Relaxed structures from a DFT study of these cases:
- a 2-atom Au cluster on monolayer WSe2
- a single Au adatom on monolayer WSe2
- a 3-atom Au cluster on monolayer WSe2
- a 4-atom Au cluster on monolayer WSe2
- a 5-atom Au cluster on monolayer WSe2
- a 6-atom Au cluster on monolayer WSe2

They can include metastable forms and reference structures, such as a clean host or a free molecule. Learned potentials proposed many of the starting structures, and made any amorphous part.

A slab (Au6Se32W16), relaxed in r2SCAN+rVV10:
54
Lattice="13.1976 0 0 6.5988 11.4295 0 0 0 21.8" pbc="T T F"
Se 1.647 0.943 1.994
Se 4.952 0.942 2.003
Se 8.254 0.953 2.001
Se 11.548 0.953 2.003
Se 3.299 3.81 1.992
Se 6.606 3.811 1.991
Se 9.897 3.811 2.004
Se 13.188 3.812 1.994
Se 4.954 6.673 1.991
Se 8.25 6.668 2.004
Se 11.545 6.668 2.007
Se 14.84 6.675 2.003
Se 6.6 9.523 2.004
Se 9.898 9.521 2.007
Se 13.196 9.524 1.999
Se 16.5 9.529 2.001
W 14.833 2.849 3.65
W 9.901 0.002 3.669
W 4.963 2.856 3.651
W 8.247 2.858 3.667
W 11.546 2.858 3.667
W 6.596 5.713 3.661
W 9.896 5.714 3.671
W 13.191 5.709 3.668
W 16.503 5.727 3.651
W 4.949 8.57 3.667
W 8.247 8.57 3.671
W 11.551 8.574 3.673
W 14.848 8.587 3.664
W 6.599 11.428 3.667
W 9.89 11.427 3.668
W 13.211 11.422 3.665
Se 1.645 0.955 5.335
Se 4.96 0.951 5.317
Se 8.252 0.954 5.336
Se 11.549 0.953 5.334
Se 3.296 3.807 5.278
Se 6.596 3.811 5.334
Se 9.896 3.808 5.335
Se 13.197 3.805 5.335
Se 4.949 6.664 5.334
Se 8.242 6.663 5.334
Se 11.546 6.666 5.338
Se 14.852 6.677 5.317
Se 6.596 9.523 5.335
Se 9.896 9.524 5.338
Se 13.2 9.526 5.339
Se 16.5 9.527 5.336
Au 4.981 1.677 7.793
Au 3.607 3.987 7.78
Au 15.49 6.331 7.793
Au 4.793 3.038 9.996
Au 3.377 5.489 9.997
Au 4.531 4.521 12.119

A slab (Au6Se32W16), relaxed in r2SCAN+rVV10:
54
Lattice="13.1976 0 0 6.5988 11.4295 0 0 0 21.8" pbc="T T F"
Se 11.546 0.948 2.007
Se 1.648 0.951 1.997
Se 4.953 0.957 2.001
Se 8.249 0.95 2.005
Se 3.305 3.811 2.001
Se 6.6 3.81 2.002
Se 9.896 3.802 1.994
Se 13.201 3.798 2
Se 4.948 6.669 2.005
Se 8.24 6.669 1.994
Se 11.549 6.668 1.991
Se 14.855 6.67 1.993
Se 6.595 9.525 2.007
Se 9.89 9.533 2
Se 13.204 9.53 1.993
Se 16.497 9.524 2.006
W 13.212 5.711 3.65
W 11.552 8.587 3.65
W 0.003 0.002 3.673
W 3.299 0.015 3.663
W 6.599 -0.001 3.668
W 1.662 2.849 3.663
W 4.953 2.86 3.668
W 8.248 2.857 3.667
W 11.54 2.855 3.667
W 3.299 5.715 3.668
W 6.598 5.715 3.667
W 9.886 5.707 3.652
W 8.242 8.567 3.667
W 14.844 8.57 3.666
W 18.144 8.572 3.673
W 16.496 11.427 3.673
Se 1.652 0.954 5.339
Se 4.952 0.956 5.335
Se 8.246 0.953 5.336
Se 11.546 0.952 5.338
Se 3.304 3.811 5.335
Se 6.601 3.811 5.335
Se 9.894 3.812 5.335
Se 13.205 3.806 5.315
Se 4.948 6.665 5.336
Se 8.249 6.662 5.335
Se 11.548 6.667 5.273
Se 14.844 6.665 5.336
Se 6.598 9.523 5.338
Se 9.899 9.533 5.315
Se 13.194 9.523 5.336
Se 16.491 9.521 5.337
Au 12.94 4.372 7.811
Au 11.598 6.696 7.791
Au 10.257 9.022 7.811
Au 12.354 5.5 10.075
Au 10.941 7.95 10.075
Au 11.667 6.737 12.261

A slab (Au6Se32W16), relaxed in PBEsol:
54
Lattice="13.0828 0 0 6.5414 11.33 0 0 0 21.6103" pbc="T T F"
Se 1.638 0.942 1.97
Se 4.905 0.944 1.968
Se 8.175 0.943 1.969
Se 11.447 0.943 1.958
Se 3.27 3.78 1.956
Se 6.542 3.781 1.956
Se 9.809 3.774 1.956
Se 13.085 3.773 1.956
Se 4.906 6.614 1.956
Se 8.175 6.612 1.956
Se 11.447 6.601 1.959
Se 14.72 6.611 1.956
Se 6.541 9.442 1.96
Se 9.811 9.445 1.956
Se 13.083 9.444 1.955
Se 16.354 9.441 1.959
W 4.906 2.844 3.63
W 8.175 2.842 3.632
W 11.447 2.832 3.632
W 14.72 2.842 3.633
W 3.273 5.67 3.629
W 6.539 5.67 3.63
W 9.803 5.658 3.629
W 13.092 5.658 3.628
W 4.906 8.497 3.633
W 8.179 8.498 3.633
W 11.447 8.495 3.623
W 14.716 8.498 3.632
W 9.813 11.323 3.642
W 13.081 11.322 3.64
W 16.362 11.326 3.634
W 19.616 11.326 3.635
Se 1.626 0.943 5.305
Se 8.186 0.942 5.304
Se 11.447 0.946 5.31
Se 4.907 0.956 5.306
Se 3.272 3.787 5.308
Se 6.54 3.787 5.308
Se 9.812 3.776 5.309
Se 13.082 3.776 5.308
Se 4.906 6.611 5.306
Se 8.174 6.609 5.307
Se 11.447 6.601 5.29
Se 14.722 6.609 5.306
Se 6.543 9.44 5.311
Se 9.816 9.427 5.313
Se 13.08 9.427 5.312
Se 16.352 9.439 5.31
Au 2.26 0.107 7.676
Au 7.558 0.086 7.669
Au 11.429 7.404 7.714
Au 4.91 0.305 7.909
Au 10.093 9.434 8.733
Au 12.793 9.422 8.728

A slab (Au6Se32W16), relaxed in rev-vdW-DF2:
54
Lattice="13.2181 0 0 6.609 11.4472 0 0 0 21.8338" pbc="T T F"
Se 1.652 0.953 1.995
Se 4.957 0.953 1.99
Se 8.261 0.953 1.996
Se 11.566 0.953 1.987
Se 3.306 3.818 1.987
Se 6.608 3.818 1.987
Se 9.913 3.814 1.984
Se 13.218 3.814 1.984
Se 4.957 6.679 1.989
Se 8.259 6.68 1.987
Se 11.566 6.674 1.99
Se 14.873 6.679 1.987
Se 6.609 9.538 1.991
Se 9.914 9.541 1.987
Se 13.218 9.541 1.987
Se 16.523 9.538 1.99
W 4.957 2.864 3.668
W 8.261 2.873 3.668
W 11.566 2.862 3.671
W 14.87 2.873 3.667
W 3.306 5.726 3.67
W 6.607 5.726 3.67
W 9.905 5.717 3.666
W 13.227 5.716 3.665
W 4.957 8.584 3.672
W 8.263 8.586 3.672
W 11.566 8.587 3.668
W 14.869 8.586 3.671
W 9.917 11.444 3.674
W 13.214 11.444 3.675
W 16.531 11.443 3.671
W 19.818 11.443 3.671
Se 1.645 0.958 5.341
Se 8.268 0.958 5.343
Se 11.566 6.667 5.334
Se 4.956 0.96 5.354
Se 11.566 0.955 5.357
Se 3.307 3.819 5.355
Se 6.607 3.82 5.355
Se 9.914 3.816 5.355
Se 13.218 3.816 5.354
Se 4.957 6.678 5.355
Se 8.26 6.677 5.355
Se 14.872 6.678 5.355
Se 6.609 9.537 5.358
Se 9.915 9.535 5.355
Se 13.217 9.534 5.355
Se 16.523 9.537 5.357
Au 2.346 0.338 7.867
Au 7.534 0.338 7.862
Au 11.527 7.474 7.875
Au 4.94 0.504 8.444
Au 10.165 9.589 8.732
Au 12.922 9.583 8.698

A slab (Au6Se32W16), relaxed in PBEsol:
54
Lattice="13.0828 0 0 6.5414 11.33 0 0 0 21.6103" pbc="T T F"
Se 1.634 0.935 1.955
Se 4.908 0.935 1.965
Se 8.181 0.945 1.959
Se 11.449 0.945 1.96
Se 3.271 3.777 1.957
Se 6.547 3.777 1.951
Se 9.811 3.779 1.961
Se 13.074 3.78 1.955
Se 4.909 6.614 1.951
Se 8.178 6.61 1.962
Se 11.446 6.61 1.968
Se 14.711 6.616 1.965
Se 6.543 9.44 1.961
Se 9.812 9.44 1.968
Se 13.081 9.441 1.959
Se 16.357 9.445 1.959
W 9.815 0.002 3.633
W 4.92 2.831 3.623
W 8.176 2.833 3.633
W 11.445 2.833 3.633
W 14.704 2.824 3.621
W 6.538 5.663 3.628
W 9.809 5.664 3.637
W 13.078 5.66 3.639
W 16.359 5.678 3.623
W 4.906 8.496 3.633
W 8.175 8.495 3.638
W 11.45 8.499 3.641
W 14.719 8.512 3.632
W 6.54 11.327 3.633
W 9.805 11.328 3.639
W 13.096 11.323 3.633
Se 1.628 0.944 5.31
Se 4.921 0.943 5.299
Se 8.182 0.946 5.31
Se 11.448 0.945 5.307
Se 3.268 3.775 5.262
Se 6.54 3.777 5.311
Se 9.809 3.775 5.309
Se 13.079 3.77 5.31
Se 4.906 6.608 5.311
Se 8.17 6.605 5.308
Se 11.444 6.607 5.313
Se 14.725 6.622 5.299
Se 6.538 9.44 5.309
Se 9.809 9.439 5.313
Se 13.086 9.444 5.314
Se 16.358 9.445 5.31
Au 4.966 1.667 7.745
Au 3.605 3.97 7.737
Au 15.371 6.299 7.745
Au 4.779 3.026 9.95
Au 3.374 5.457 9.95
Au 4.483 4.477 12.081

A slab (Au6Se32W16), relaxed in rev-vdW-DF2:
54
Lattice="13.2181 0 0 6.609 11.4472 0 0 0 21.8338" pbc="T T F"
Se 1.649 0.945 1.983
Se 4.96 0.945 1.992
Se 8.266 0.955 1.99
Se 11.566 0.954 1.992
Se 3.304 3.815 1.983
Se 6.616 3.816 1.98
Se 9.912 3.818 1.993
Se 13.209 3.818 1.983
Se 4.961 6.683 1.98
Se 8.264 6.679 1.993
Se 11.563 6.678 1.997
Se 14.864 6.685 1.993
Se 6.61 9.537 1.993
Se 9.913 9.536 1.997
Se 13.217 9.539 1.988
Se 16.525 9.543 1.99
W 9.916 0.001 3.673
W 4.971 2.861 3.659
W 8.26 2.863 3.672
W 11.564 2.862 3.673
W 14.855 2.853 3.657
W 3.311 5.736 3.659
W 6.606 5.722 3.665
W 9.911 5.723 3.677
W 13.212 5.718 3.674
W 4.957 8.584 3.672
W 8.26 8.584 3.677
W 11.569 8.587 3.678
W 14.87 8.599 3.671
W 6.608 11.445 3.673
W 9.905 11.445 3.674
W 13.23 11.44 3.671
Se 4.967 0.954 5.34
Se 3.301 3.814 5.305
Se 14.876 6.686 5.34
Se 1.647 0.955 5.356
Se 8.266 0.956 5.357
Se 11.566 0.954 5.355
Se 6.607 3.817 5.356
Se 9.911 3.813 5.357
Se 13.217 3.81 5.356
Se 4.957 6.675 5.356
Se 8.254 6.673 5.355
Se 11.565 6.676 5.359
Se 6.606 9.538 5.357
Se 9.912 9.539 5.359
Se 13.221 9.541 5.361
Se 16.526 9.542 5.357
Au 3.635 4.006 7.844
Au 5.018 1.674 7.863
Au 15.522 6.369 7.863
Au 4.843 3.055 10.084
Au 3.413 5.526 10.085
Au 4.576 4.55 12.229
